Relaxed structures from a DFT study of S on O's site in InGaZnO4 (P2/m)

They can include metastable forms and reference structures, such as a clean host or a free molecule. Learned potentials proposed many of the starting structures, and made any amorphous part.

A periodic cell (Ga24In24O95SZn24, charge +3, net moment 1 μB), relaxed in HSE06:
168
Lattice="-6.6269 -7.6318 8.5523 -6.6422 7.5823 -8.6074 -3.3892 -9.5682 -8.6349" pbc="T T T"
O -9.958 -1.897 -14.998
Ga -8.317 -2.925 -14.653
O -13.313 -5.778 -12.843
O -8.377 -2.899 -12.757
O -9.98 -5.766 -12.682
O -6.637 -5.802 -12.731
O -9.999 -0.081 -12.688
O -8.327 2.764 -12.672
O -11.61 -2.882 -12.638
In -11.659 -4.832 -11.681
In -8.356 -4.828 -11.655
In -6.694 -1.923 -11.658
In -8.318 0.908 -11.561
In -10.005 -1.986 -11.528
O -11.664 -6.739 -10.683
O -6.704 -3.876 -10.673
O -8.352 -6.748 -10.567
O -8.345 -1.021 -10.623
O -9.997 -3.902 -10.525
O -5.127 -6.732 -10.415
Ga -14.902 -6.686 -8.779
Zn -11.672 -6.725 -8.704
Zn -6.73 -3.814 -8.691
Ga -13.344 -9.615 -8.638
Ga -8.421 -6.741 -8.625
Ga -10.025 -3.883 -8.577
Zn -8.346 -0.999 -8.631
Ga -5.034 -0.991 -8.588
Ga -6.663 1.856 -8.57
Ga -8.322 4.675 -8.6
O -13.39 -7.728 -8.446
O -6.828 -7.74 -8.393
O -8.402 -4.866 -8.409
O -10.063 -1.999 -8.445
O -6.706 3.74 -8.376
Zn -6.649 7.359 -8.38
O -9.993 -7.665 -8.307
Zn -5.326 -6.552 -8.341
O -11.635 -4.797 -8.297
O -5.003 -4.693 -8.261
O -6.633 -1.912 -8.277
O -8.267 0.939 -8.3
O -15.17 -6.842 -6.671
O -13.402 -9.61 -6.501
O -6.715 -9.624 -6.478
O -10.042 -3.892 -6.468
O -11.681 -1.085 -6.477
O -9.944 -9.552 -6.368
O -8.404 -6.754 -6.444
O -11.634 -6.701 -6.364
O -4.924 -6.699 -6.375
O -3.386 -3.866 -6.436
O -5.057 -1.021 -6.435
O -9.878 1.911 -6.357
O -6.696 1.855 -6.438
O -8.322 4.731 -6.446
O -13.272 -3.851 -6.329
O -6.618 -3.816 -6.303
O -8.277 -0.958 -6.338
O -4.898 4.78 -6.256
Ga -8.337 -10.515 -6.155
Ga -10.016 -7.671 -6.171
Ga -11.647 -4.817 -6.159
Zn -11.671 -10.509 -6.111
Zn -13.367 -7.667 -6.119
Zn -8.338 -4.813 -6.081
Ga -4.991 -4.735 -6.095
Ga -6.66 -1.928 -6.14
Ga -8.281 0.924 -6.12
Zn -5.004 0.913 -6.07
Zn -5.061 -10.534 -5.968
Zn -6.743 -7.712 -6.029
Zn -9.969 -1.971 -6.023
Zn -3.357 -1.927 -6.048
Zn -6.631 3.784 -6.029
Ga -3.365 -7.653 -5.904
O -8.333 -10.489 -4.207
O -10.016 -7.673 -4.229
O -11.642 -4.824 -4.219
O -5.004 -4.833 -4.193
O -13.306 -1.933 -4.181
O -6.68 -1.942 -4.195
O -8.287 0.91 -4.186
O -10.019 -13.227 -4.141
O -11.655 -10.463 -4.123
O -13.34 -7.646 -4.131
O -6.63 -7.65 -4.083
O -8.312 -4.798 -4.099
O -3.365 -1.955 -4.061
O -11.408 0.786 -4.15
O -5.022 0.9 -4.083
O -9.943 -1.963 -4.049
In -8.352 -6.719 -3.155
In -8.31 -12.376 -3.098
In -11.661 -12.347 -3.138
In -9.998 -9.548 -3.093
In -6.676 -9.546 -3.052
In -11.657 -6.722 -3.117
In -13.296 -3.89 -3.122
In -9.971 -3.884 -3.078
In -3.356 -3.864 -3.058
In -6.677 -3.838 -3.129
In -8.309 -0.998 -3.055
In -5.035 -1.01 -3.06
In -1.743 -1.039 -3.074
In -3.427 1.845 -3.116
In -9.889 1.873 -3.06
In -6.65 1.869 -3.062
In -5.019 -6.702 -3.031
In -11.591 -1.048 -3.022
O -8.207 -14.244 -2.058
O -6.676 -11.449 -2.078
O -8.356 -8.59 -2.081
O -9.988 -5.801 -2.09
O -11.65 -2.972 -2.08
O -5.046 -2.937 -2.066
O -6.674 -0.049 -2.052
O -10.012 -11.465 -1.978
O -11.66 -8.611 -1.979
O -13.277 -5.768 -1.965
O -3.392 -5.753 -2.021
O -6.682 -5.746 -2.012
O -3.364 -0.033 -1.954
O -5.038 -8.573 -1.9
O -8.298 -2.922 -1.932
O -1.682 -2.899 -1.943
O -9.941 -0.035 -1.932
S -10.781 -15.646 -1.681
O -10.019 -15.302 -0.301
Ga -6.664 -5.741 -0.164
Zn -6.673 -11.442 -0.099
Zn -8.334 -8.586 -0.107
Zn -9.964 -5.77 -0.125
Zn -11.605 -2.957 -0.105
Zn -4.984 -2.883 -0.094
Zn -6.643 -0.035 -0.074
Ga -10.003 -11.451 -0.037
Ga -5.041 -8.624 0.032
Zn -3.328 -5.722 -0.044
Ga -8.333 -2.906 -0.01
Ga -3.351 -0.046 -0.01
O -1.728 -1.016 0.126
O -8.397 -12.435 0.152
O -10.036 -9.577 0.169
O -11.668 -6.742 0.191
O -11.547 -1.007 0.249
O -8.356 -1.029 0.21
O -6.66 -9.519 0.318
O -5.111 -6.698 0.264
O -9.91 -3.857 0.325
O -6.709 -3.921 0.269
O -3.285 -3.787 0.325
O -4.937 -0.958 0.311
O -8.201 -6.625 0.387
O -8.358 -2.883 2.16
O -8.264 -8.56 2.299
O -9.894 -5.719 2.333
O -4.895 -2.821 2.28
Ga -8.305 -6.697 2.422
Zn -4.887 -6.737 2.406
Zn -6.628 -3.737 2.42
Zn -8.335 -12.456 2.497
Ga -6.66 -9.553 2.453
Ga -9.923 -3.839 2.467
Ga -3.278 -3.787 2.471
O -6.669 -5.764 2.561
O -8.332 -6.723 4.493
In -6.435 -5.678 4.727

A periodic cell (Ga24In24O95SZn24, charge +4), relaxed in HSE06:
168
Lattice="-6.6269 -7.6318 8.5523 -6.6422 7.5823 -8.6074 -3.3892 -9.5682 -8.6349" pbc="T T T"
Zn -10.052 -2.218 -16.881
O -9.926 -1.924 -14.941
Ga -8.337 -2.927 -14.469
O -13.318 -5.776 -12.854
O -6.66 -5.79 -12.738
O -9.954 -5.75 -12.679
O -9.992 -0.098 -12.67
O -8.322 2.769 -12.666
O -11.594 -2.883 -12.624
O -8.373 -2.913 -12.641
In -11.656 -4.836 -11.685
In -8.358 -4.849 -11.567
In -6.683 -1.919 -11.579
In -8.312 0.904 -11.563
In -10.018 -1.983 -11.461
O -11.66 -6.738 -10.697
O -8.344 -6.776 -10.557
O -6.679 -3.898 -10.644
O -8.348 -1.008 -10.589
O -10.018 -3.913 -10.49
O -5.095 -6.86 -10.445
Ga -14.895 -6.687 -8.798
Zn -11.683 -6.729 -8.714
Zn -6.717 -3.836 -8.659
Ga -8.421 -6.764 -8.608
Ga -10.038 -3.901 -8.55
Zn -8.338 -0.992 -8.605
Ga -5.022 -0.987 -8.582
Ga -6.653 1.873 -8.579
Ga -8.324 4.68 -8.625
O -13.398 -7.743 -8.478
O -6.819 -7.759 -8.404
Zn -5.313 -6.584 -8.352
O -8.406 -4.884 -8.422
O -10.07 -2.003 -8.422
O -6.702 3.762 -8.417
O -10.008 -7.672 -8.313
O -11.67 -4.799 -8.271
O -4.986 -4.733 -8.282
O -6.62 -1.921 -8.294
O -8.261 0.957 -8.286
O -15.161 -6.845 -6.663
O -13.514 -9.658 -6.59
O -6.724 -9.641 -6.481
O -8.405 -6.778 -6.462
O -10.04 -3.922 -6.477
O -3.385 -3.89 -6.453
O -5.052 -1.012 -6.459
O -6.679 1.885 -6.456
O -9.972 -9.567 -6.383
O -11.657 -6.72 -6.367
O -4.916 -6.725 -6.377
O -11.672 -1.085 -6.447
O -8.253 -0.955 -6.359
O -8.322 4.725 -6.448
O -6.607 -3.832 -6.335
O -9.89 1.905 -6.342
O -4.912 4.85 -6.33
Ga -8.356 -10.523 -6.175
Ga -10.031 -7.683 -6.186
Ga -11.661 -4.829 -6.161
O -13.273 -3.814 -6.243
Ga -6.644 -1.938 -6.161
Ga -8.265 0.937 -6.151
Zn -11.721 -10.5 -6.148
Zn -13.38 -7.702 -6.13
Zn -8.327 -4.836 -6.095
Ga -4.985 -4.76 -6.101
Zn -9.943 -1.988 -6.079
Zn -3.362 -1.946 -6.097
Zn -5 0.921 -6.082
Zn -6.742 -7.73 -6.035
Zn -6.627 3.802 -6.026
Zn -5.096 -10.557 -5.94
Ga -3.352 -7.647 -5.883
O -10.031 -13.217 -4.153
O -8.341 -10.498 -4.225
O -10.016 -7.68 -4.245
O -5.002 -4.855 -4.2
O -11.638 -4.84 -4.225
O -6.653 -1.968 -4.219
O -8.265 0.919 -4.221
O -11.694 -10.445 -4.148
O -13.347 -7.68 -4.133
O -6.621 -7.666 -4.09
O -8.284 -4.829 -4.118
O -9.86 -2.017 -4.107
O -3.416 -2 -4.106
O -13.263 -1.809 -4.069
O -11.453 0.741 -4.094
O -5.017 0.891 -4.096
In -11.672 -12.331 -3.175
In -8.345 -6.741 -3.165
In -1.827 -1.057 -3.173
In -8.314 -12.375 -3.106
In -10.004 -9.556 -3.125
In -6.68 -9.556 -3.067
In -11.657 -6.731 -3.13
In -13.29 -3.885 -3.129
In -9.94 -3.925 -3.108
In -6.667 -3.858 -3.13
In -3.364 -3.884 -3.058
In -11.436 -1.107 -3.056
In -8.255 -1.007 -3.108
In -5.04 -1.022 -3.065
In -3.428 1.841 -3.132
In -9.877 1.88 -3.097
In -6.644 1.869 -3.077
In -5.019 -6.715 -3.028
O -8.217 -14.252 -2.082
O -6.68 -11.451 -2.087
O -8.358 -8.609 -2.097
O -9.975 -5.82 -2.099
O -11.617 -2.994 -2.136
O -5.044 -2.949 -2.065
O -6.661 -0.051 -2.064
O -10.022 -11.467 -1.995
O -11.638 -8.611 -1.974
O -13.273 -5.768 -1.975
O -6.683 -5.764 -2.01
O -3.39 -5.764 -2.02
O -8.289 -2.932 -1.951
O -1.682 -2.864 -1.976
O -3.356 -0.057 -1.976
O -9.855 -0.025 -2.021
O -5.054 -8.579 -1.882
S -10.729 -15.716 -1.654
O -10.002 -15.317 -0.28
O -11.646 -0.926 -0.275
Ga -6.669 -5.75 -0.163
Ga -10.001 -11.466 -0.051
Zn -6.68 -11.427 -0.116
Zn -8.332 -8.594 -0.136
Zn -9.964 -5.763 -0.135
Zn -11.612 -2.916 -0.144
Zn -4.99 -2.891 -0.094
Ga -9.998 -0.053 -0.083
Zn -6.666 -0.042 -0.085
Ga -5.049 -8.623 0.047
Zn -3.334 -5.727 -0.045
Ga -8.345 -2.907 -0.033
Ga -3.355 -0.062 -0.024
O -8.384 -12.44 0.146
O -1.727 -1.017 0.126
O -10.022 -9.588 0.18
O -11.663 -6.735 0.183
O -8.399 -1.027 0.193
O -6.668 -9.515 0.35
O -5.115 -6.703 0.276
O -6.727 -3.928 0.263
O -9.933 -3.843 0.311
O -3.278 -3.789 0.313
O -4.949 -0.958 0.299
O -8.205 -6.644 0.397
O -8.372 -2.877 2.152
O -9.889 -5.703 2.335
O -4.903 -2.83 2.259
O -8.26 -8.561 2.38
Ga -8.304 -6.691 2.418
Zn -4.889 -6.741 2.424
Ga -9.94 -3.82 2.448
Zn -6.642 -3.734 2.402
Zn -8.329 -12.454 2.498
Ga -6.65 -9.527 2.483
Ga -3.282 -3.79 2.456
O -6.664 -5.764 2.568
O -8.322 -6.722 4.504
In -6.443 -5.656 4.726

A periodic cell (Ga24In24O95SZn24, charge +2), relaxed in HSE06:
168
Lattice="-6.6269 -7.6318 8.5523 -6.6422 7.5823 -8.6074 -3.3892 -9.5682 -8.6349" pbc="T T T"
O -9.964 -1.949 -14.899
Ga -8.282 -2.952 -14.641
O -13.329 -5.773 -12.834
O -6.723 -5.757 -12.8
O -10.007 -5.759 -12.663
O -8.374 -2.899 -12.746
O -9.99 -0.077 -12.694
O -8.322 2.788 -12.684
O -11.628 -2.888 -12.629
In -11.679 -4.835 -11.664
In -8.362 -4.824 -11.656
In -6.696 -1.922 -11.649
In -8.32 0.922 -11.569
In -10.006 -1.982 -11.546
O -11.697 -6.75 -10.682
O -6.738 -3.844 -10.656
O -8.355 -1.007 -10.621
O -8.374 -6.725 -10.543
O -10.017 -3.888 -10.516
Ga -14.937 -6.749 -8.768
Zn -5.092 -6.71 -8.824
Zn -11.676 -6.727 -8.703
Zn -6.692 -3.865 -8.68
Ga -13.35 -9.629 -8.646
Ga -8.38 -6.737 -8.608
Ga -10.034 -3.884 -8.577
Zn -8.332 -1.005 -8.635
Ga -5.032 -0.987 -8.593
Ga -6.672 1.856 -8.574
O -13.385 -7.752 -8.452
O -6.754 -7.719 -8.447
O -8.411 -4.856 -8.393
O -10.071 -1.989 -8.411
O -6.723 3.743 -8.41
O -9.982 -7.652 -8.301
O -11.654 -4.791 -8.286
O -4.97 -4.819 -8.318
O -6.618 -1.932 -8.284
O -8.279 0.942 -8.307
Zn -6.689 7.169 -8.179
O -15.16 -6.865 -6.665
O -13.374 -9.608 -6.456
O -6.738 -9.607 -6.478
O -8.38 -6.765 -6.464
O -4.886 -6.756 -6.467
O -10.047 -3.894 -6.468
O -3.404 -3.887 -6.469
O -9.959 -9.548 -6.364
O -11.631 -6.686 -6.353
O -6.592 -3.837 -6.353
O -11.692 -1.053 -6.437
O -8.257 -0.957 -6.358
O -5.055 -0.998 -6.44
O -6.702 1.849 -6.44
O -8.341 4.685 -6.424
O -13.272 -3.815 -6.264
O -9.906 1.893 -6.346
O -4.933 4.755 -6.269
Ga -8.351 -10.51 -6.157
Ga -10.007 -7.665 -6.179
Ga -4.989 -4.836 -6.196
Ga -6.641 -1.942 -6.165
Zn -11.666 -10.53 -6.084
Zn -13.356 -7.673 -6.109
Zn -6.666 -7.674 -6.103
Ga -11.653 -4.802 -6.147
Zn -8.329 -4.815 -6.107
Zn -9.961 -1.961 -6.082
Zn -3.37 -1.947 -6.08
Ga -8.295 0.923 -6.12
Zn -5.001 0.928 -6.025
Zn -6.645 3.772 -6.005
Zn -5.122 -10.577 -5.948
Ga -3.367 -7.68 -5.919
O -9.994 -13.151 -4.193
O -8.332 -10.473 -4.215
O -10.017 -7.661 -4.235
O -5.006 -4.856 -4.249
O -11.644 -4.793 -4.2
O -6.664 -1.94 -4.219
O -8.308 0.917 -4.186
O -11.66 -10.475 -4.102
O -13.335 -7.633 -4.118
O -6.627 -7.644 -4.116
O -8.313 -4.792 -4.121
O -9.893 -1.968 -4.098
O -3.387 -1.962 -4.09
O -11.55 0.877 -4.112
O -4.981 0.946 -4.044
In -8.348 -6.715 -3.174
In -6.664 -3.84 -3.164
In -11.691 -12.372 -3.107
In -8.33 -12.366 -3.103
In -10.002 -9.55 -3.095
In -6.683 -9.532 -3.065
In -11.656 -6.707 -3.107
In -5.02 -6.701 -3.06
In -9.961 -3.87 -3.069
In -3.373 -3.867 -3.096
In -13.301 -3.847 -3.118
In -11.501 -1.006 -3.131
In -8.283 -0.991 -3.065
In -5.029 -0.985 -3.069
In -1.815 -0.999 -3.08
In -9.95 1.886 -3.072
In -6.648 1.884 -3.05
In -3.354 1.907 -3.023
O -11.704 -14.295 -2.232
O -6.693 -11.437 -2.08
O -8.355 -8.578 -2.086
O -9.982 -5.786 -2.092
O -11.65 -2.879 -2.108
O -5.046 -2.931 -2.087
O -6.668 -0.04 -2.057
O -8.251 -14.22 -2.042
O -9.994 -11.438 -1.97
O -11.656 -8.599 -1.984
O -13.285 -5.738 -1.975
O -6.679 -5.74 -2.031
O -3.399 -5.744 -2.037
O -8.285 -2.915 -1.953
O -1.697 -2.867 -1.963
O -9.929 -0.05 -1.955
O -5.035 -8.564 -1.904
O -3.366 -0.043 -1.926
O -9.928 -15.539 -0.325
Ga -6.675 -5.739 -0.178
Zn -6.69 -11.45 -0.113
Zn -8.332 -8.599 -0.106
Zn -9.966 -5.776 -0.104
Zn -11.612 -2.96 -0.122
Zn -4.994 -2.877 -0.103
Zn -6.655 -0.021 -0.073
Ga -10.004 -11.479 -0.046
Ga -5.047 -8.608 0.031
Zn -3.356 -5.747 -0.048
Ga -8.336 -2.903 -0.013
Ga -1.719 -2.944 -0.01
Ga -3.366 -0.038 0.013
O -8.389 -12.471 0.179
O -10.043 -9.59 0.171
O -11.687 -6.742 0.158
O -6.712 -3.921 0.25
O -1.804 -1.085 0.219
O -8.359 -1.022 0.185
O -6.646 -9.529 0.32
O -5.13 -6.696 0.273
O -9.921 -3.847 0.269
O -3.311 -3.818 0.308
O -4.96 -0.95 0.308
O -8.196 -6.641 0.37
O -11.506 -1.049 0.364
O -8.377 -2.887 2.114
O -9.916 -5.717 2.237
O -8.272 -8.581 2.268
O -4.893 -2.813 2.252
Ga -8.324 -6.7 2.43
Zn -6.635 -3.746 2.427
Zn -8.341 -12.459 2.473
Ga -6.662 -9.522 2.468
Zn -4.975 -6.685 2.487
Ga -9.948 -3.841 2.462
Ga -3.303 -3.808 2.484
O -6.729 -5.734 2.606
O -8.419 -6.776 4.404
O -6.662 -9.396 4.501
In -6.697 -5.573 4.931
S -6.576 -6.991 6.942

A periodic cell (Ga24In24O95SZn24, charge +3, net moment 1 μB), relaxed in HSE06:
168
Lattice="-6.6269 -7.6318 8.5523 -6.6422 7.5823 -8.6074 -3.3892 -9.5682 -8.6349" pbc="T T T"
O -9.973 -1.922 -14.878
Ga -8.385 -2.926 -14.51
O -13.328 -5.752 -12.837
O -6.749 -5.73 -12.823
O -9.972 -5.725 -12.688
O -8.364 -2.924 -12.687
O -9.989 -0.078 -12.709
O -11.63 -2.911 -12.635
O -8.318 2.781 -12.63
In -11.671 -4.828 -11.654
In -8.361 -4.842 -11.565
In -10.009 -1.974 -11.584
In -6.674 -1.938 -11.563
In -8.326 0.888 -11.597
O -11.679 -6.743 -10.717
O -8.348 -6.754 -10.556
O -6.699 -3.88 -10.644
O -8.371 -1.026 -10.602
O -10.023 -3.863 -10.501
Zn -5.094 -6.653 -8.753
Zn -11.662 -6.701 -8.736
Zn -6.691 -3.863 -8.651
Ga -8.381 -6.732 -8.603
Ga -10.032 -3.897 -8.561
Zn -8.33 -1.02 -8.62
Ga -5.01 -1.013 -8.57
Ga -6.681 1.795 -8.571
O -13.386 -7.684 -8.482
O -6.757 -7.708 -8.432
O -8.408 -4.855 -8.437
O -6.763 3.675 -8.425
O -9.989 -7.642 -8.315
O -11.647 -4.797 -8.293
O -4.982 -4.777 -8.279
O -10.108 -1.98 -8.334
O -6.613 -1.931 -8.298
O -8.29 0.92 -8.271
Zn -3.89 -9.341 -8.164
O -13.563 -9.684 -6.693
O -6.762 -9.599 -6.452
O -15.054 -6.796 -6.519
O -8.393 -6.757 -6.473
O -10.032 -3.943 -6.468
O -8.335 4.718 -6.47
O -4.943 4.866 -6.476
O -9.998 -9.546 -6.369
O -3.396 -3.896 -6.425
O -8.233 -0.964 -6.354
O -5.043 -1.02 -6.435
O -6.674 1.862 -6.444
O -11.635 -6.714 -6.328
O -4.949 -6.694 -6.311
O -13.265 -3.852 -6.326
O -6.614 -3.831 -6.338
O -9.901 1.903 -6.319
Ga -8.381 -10.509 -6.168
Ga -10.004 -7.667 -6.162
Zn -11.742 -10.503 -6.14
Zn -13.349 -7.723 -6.113
Zn -6.691 -7.664 -6.062
Ga -11.654 -4.831 -6.143
Ga -5.001 -4.797 -6.132
Zn -9.923 -1.998 -6.148
Zn -3.352 -1.96 -6.062
Ga -6.632 -1.949 -6.13
Ga -8.278 0.927 -6.146
Zn -4.973 0.917 -6.051
Ga -3.349 -7.577 -5.962
Zn -8.315 -4.831 -6.042
O -11.679 -1.063 -6
Zn -6.646 3.785 -6.021
Zn -5.154 -10.568 -5.939
O -10.002 -13.286 -4.158
O -11.701 -10.474 -4.15
O -8.362 -10.505 -4.225
O -9.989 -7.671 -4.217
O -11.642 -4.795 -4.189
O -5.014 -4.813 -4.183
O -6.636 -1.962 -4.193
O -8.267 0.932 -4.228
O -13.321 -7.708 -4.118
O -6.649 -7.65 -4.078
O -8.265 -4.827 -4.063
O -9.798 -2.045 -4.137
O -3.361 -1.966 -4.073
O -4.943 0.94 -4.069
In -11.529 -1.055 -3.631
In -11.687 -12.394 -3.162
In -8.345 -12.386 -3.103
In -10.013 -9.569 -3.115
In -6.708 -9.562 -3.105
In -11.645 -6.735 -3.134
In -8.322 -6.732 -3.072
In -5.03 -6.683 -3.065
In -13.306 -3.9 -3.062
In -9.92 -3.897 -3.071
In -8.245 -0.992 -3.101
In -5.001 -0.989 -3.082
In -1.76 -1.044 -3.084
In -9.924 1.901 -3.136
In -6.621 1.886 -3.088
In -3.315 1.896 -3.088
In -6.648 -3.856 -3.048
In -3.364 -3.867 -3.05
O -11.689 -14.348 -2.184
O -6.711 -11.451 -2.068
O -8.352 -8.642 -2.07
O -10.002 -5.797 -2.088
O -11.595 -2.888 -2.104
O -5.014 -2.9 -2.051
O -9.839 0.017 -2.096
O -6.636 -0.025 -2.078
O -8.351 -14.311 -2.023
O -10.024 -11.467 -1.998
O -11.63 -8.615 -1.967
O -5.036 -8.597 -1.973
O -13.273 -5.802 -1.968
O -3.388 -5.768 -2.023
O -3.312 -0.014 -1.97
O -6.652 -5.77 -1.911
O -8.295 -2.903 -1.933
O -1.682 -2.869 -1.916
O -12.714 -0.369 -1.882
S -12.026 -0.893 -0.574
Ga -9.841 0.067 -0.2
Ga -8.378 -14.324 -0.075
Ga -10.012 -11.492 -0.051
Zn -6.693 -11.455 -0.083
Zn -8.315 -8.635 -0.095
Ga -5.024 -8.606 -0.119
Zn -9.944 -5.837 -0.12
Zn -11.636 -3.232 -0.131
Zn -5.001 -2.881 -0.074
Zn -6.651 0.003 -0.1
Ga -6.677 -5.764 0.017
Zn -3.349 -5.742 -0.049
Ga -8.317 -2.903 -0.01
Ga -1.712 -2.893 0.02
Ga -3.437 -0.004 -0.038
O -10.011 -15.21 0.114
O -8.401 -12.457 0.149
O -1.858 -0.999 0.142
O -10.023 -9.617 0.185
O -11.671 -6.76 0.193
O -6.711 -3.883 0.22
O -8.367 -0.997 0.165
O -5.066 -6.783 0.293
O -8.256 -6.712 0.331
O -9.902 -3.894 0.301
O -3.301 -3.808 0.329
O -4.984 -0.936 0.31
O -6.563 -9.495 0.398
O -8.369 -2.87 2.106
O -6.703 -5.743 2.181
O -8.26 -8.577 2.31
O -9.859 -5.718 2.34
O -4.912 -2.814 2.257
Ga -9.937 -3.825 2.439
Zn -8.329 -12.431 2.538
Ga -6.661 -9.559 2.458
Ga -8.264 -6.706 2.473
Zn -4.984 -6.653 2.487
Zn -6.641 -3.785 2.49
Ga -3.311 -3.796 2.462
O -6.734 -9.582 4.465
O -8.17 -6.763 4.502
O -4.999 -6.589 4.52
In -6.6 -5.59 5.45

A periodic cell (Ga24In24O95SZn24, charge +1, net moment 1 μB), relaxed in HSE06:
168
Lattice="-6.6269 -7.6318 8.5523 -6.6422 7.5823 -8.6074 -3.3892 -9.5682 -8.6349" pbc="T T T"
O -10.002 -1.902 -14.811
Ga -8.404 -2.901 -14.474
O -13.331 -5.771 -12.84
O -6.741 -5.739 -12.813
O -9.98 -5.739 -12.688
O -9.999 -0.069 -12.676
O -8.316 2.783 -12.652
O -11.636 -2.907 -12.598
O -8.379 -2.907 -12.645
In -11.672 -4.844 -11.659
In -8.361 -4.847 -11.584
In -6.677 -1.948 -11.56
In -8.321 0.893 -11.6
In -10.026 -1.964 -11.52
O -11.689 -6.764 -10.716
O -8.349 -6.756 -10.556
O -6.699 -3.89 -10.637
O -8.356 -1.013 -10.591
O -10.021 -3.893 -10.499
Zn -11.664 -6.725 -8.733
Zn -5.112 -6.643 -8.75
Zn -6.691 -3.861 -8.652
Ga -8.377 -6.746 -8.608
Ga -10.023 -3.904 -8.567
Zn -8.322 -1.004 -8.616
Ga -5.009 -1.005 -8.573
Ga -6.67 1.828 -8.588
O -13.391 -7.684 -8.47
O -6.759 -7.711 -8.423
O -8.4 -4.87 -8.418
O -10.064 -2.004 -8.379
O -6.733 3.704 -8.414
O -9.979 -7.66 -8.325
O -11.642 -4.81 -8.298
O -4.99 -4.77 -8.269
O -6.608 -1.929 -8.294
O -8.278 0.942 -8.274
Zn -3.88 -9.309 -8.142
O -13.551 -9.68 -6.623
O -15.05 -6.798 -6.48
O -8.395 -6.774 -6.465
O -10.034 -3.94 -6.476
O -10 -9.563 -6.362
O -6.765 -9.601 -6.436
O -11.632 -6.747 -6.375
O -3.403 -3.887 -6.42
O -11.681 -1.046 -6.389
O -8.227 -0.954 -6.365
O -5.038 -1.008 -6.438
O -6.669 1.873 -6.447
O -8.332 4.73 -6.449
O -4.945 4.884 -6.376
O -4.971 -6.679 -6.267
O -13.262 -3.853 -6.34
O -6.614 -3.823 -6.335
O -9.901 1.907 -6.322
Ga -8.377 -10.515 -6.155
Ga -10.005 -7.686 -6.164
Ga -11.654 -4.856 -6.185
Zn -9.936 -1.982 -6.164
Ga -8.271 0.939 -6.158
Zn -11.75 -10.511 -6.13
Zn -13.348 -7.73 -6.101
Zn -8.315 -4.837 -6.074
Ga -5.005 -4.791 -6.11
Ga -6.628 -1.941 -6.141
Zn -3.346 -1.949 -6.057
Zn -4.972 0.932 -6.058
Zn -6.692 -7.671 -6.033
Zn -6.627 3.805 -6.04
Zn -5.145 -10.553 -5.912
Ga -3.364 -7.563 -5.94
O -11.637 -4.879 -4.262
O -8.354 -10.517 -4.212
O -9.99 -7.689 -4.224
O -5.009 -4.807 -4.164
O -13.31 -1.95 -4.217
O -9.82 -2.012 -4.185
O -6.622 -1.961 -4.204
O -8.262 0.929 -4.237
O -9.996 -13.328 -4.147
O -11.695 -10.494 -4.137
O -13.315 -7.718 -4.109
O -8.252 -4.837 -4.094
O -3.329 -1.953 -4.07
O -11.636 0.913 -4.099
O -4.944 0.939 -4.074
O -6.639 -7.665 -4.047
In -11.5 -1.092 -3.393
In -11.682 -12.417 -3.155
In -13.283 -3.908 -3.152
In -9.925 -3.923 -3.158
In -9.929 1.879 -3.152
In -8.349 -12.41 -3.108
In -10.011 -9.585 -3.116
In -11.643 -6.749 -3.129
In -8.322 -6.74 -3.079
In -6.647 -3.853 -3.051
In -8.24 -0.999 -3.129
In -4.983 -0.986 -3.081
In -1.708 -1.032 -3.074
In -6.621 1.88 -3.088
In -3.312 1.89 -3.087
In -6.698 -9.567 -3.041
In -5.027 -6.689 -3.012
In -3.349 -3.854 -3.049
O -11.687 -14.361 -2.173
O -11.588 -3.008 -2.249
O -6.718 -11.489 -2.068
O -8.372 -8.643 -2.07
O -9.994 -5.804 -2.105
O -9.84 -0.009 -2.098
O -6.637 -0.036 -2.085
O -8.348 -14.342 -2.019
O -10.021 -11.483 -1.992
O -11.63 -8.626 -1.966
O -13.272 -5.795 -1.982
O -3.37 -5.746 -2.021
O -8.311 -2.9 -1.964
O -5.009 -2.893 -2.049
O -3.309 -0.016 -1.966
O -5.041 -8.594 -1.89
O -6.671 -5.752 -1.921
O -1.647 -2.868 -1.939
O -12.722 -0.383 -1.795
S -11.996 -0.841 -0.385
Zn -11.64 -3.12 -0.279
Ga -9.884 0.063 -0.183
Ga -8.389 -14.34 -0.067
Zn -6.701 -11.474 -0.089
Zn -8.337 -8.616 -0.094
Zn -9.959 -5.789 -0.132
Zn -5 -2.877 -0.07
Zn -6.66 -0.015 -0.107
Ga -10.017 -11.497 -0.045
Ga -5.033 -8.602 0.033
Ga -6.683 -5.743 0.01
Zn -3.346 -5.724 -0.048
Ga -8.342 -2.891 -0.03
Ga -1.684 -2.873 0.006
Ga -3.429 -0.008 -0.034
O -10.041 -15.146 0.195
O -8.41 -12.471 0.162
O -10.035 -9.622 0.182
O -11.672 -6.752 0.178
O -5.068 -6.722 0.245
O -6.728 -3.86 0.204
O -8.386 -0.989 0.167
O -1.852 -0.99 0.159
O -6.628 -9.532 0.334
O -8.272 -6.684 0.316
O -9.943 -3.847 0.287
O -3.281 -3.785 0.326
O -4.983 -0.934 0.316
O -8.374 -2.874 2.11
O -6.703 -5.739 2.169
O -8.265 -8.562 2.275
O -9.871 -5.694 2.316
O -4.916 -2.821 2.258
Ga -6.661 -9.55 2.422
Ga -9.964 -3.799 2.433
Zn -8.329 -12.43 2.515
Ga -8.277 -6.688 2.459
Zn -4.988 -6.656 2.498
Zn -6.652 -3.787 2.499
Ga -3.301 -3.79 2.454
O -8.189 -6.755 4.478
In -6.594 -5.649 5.476
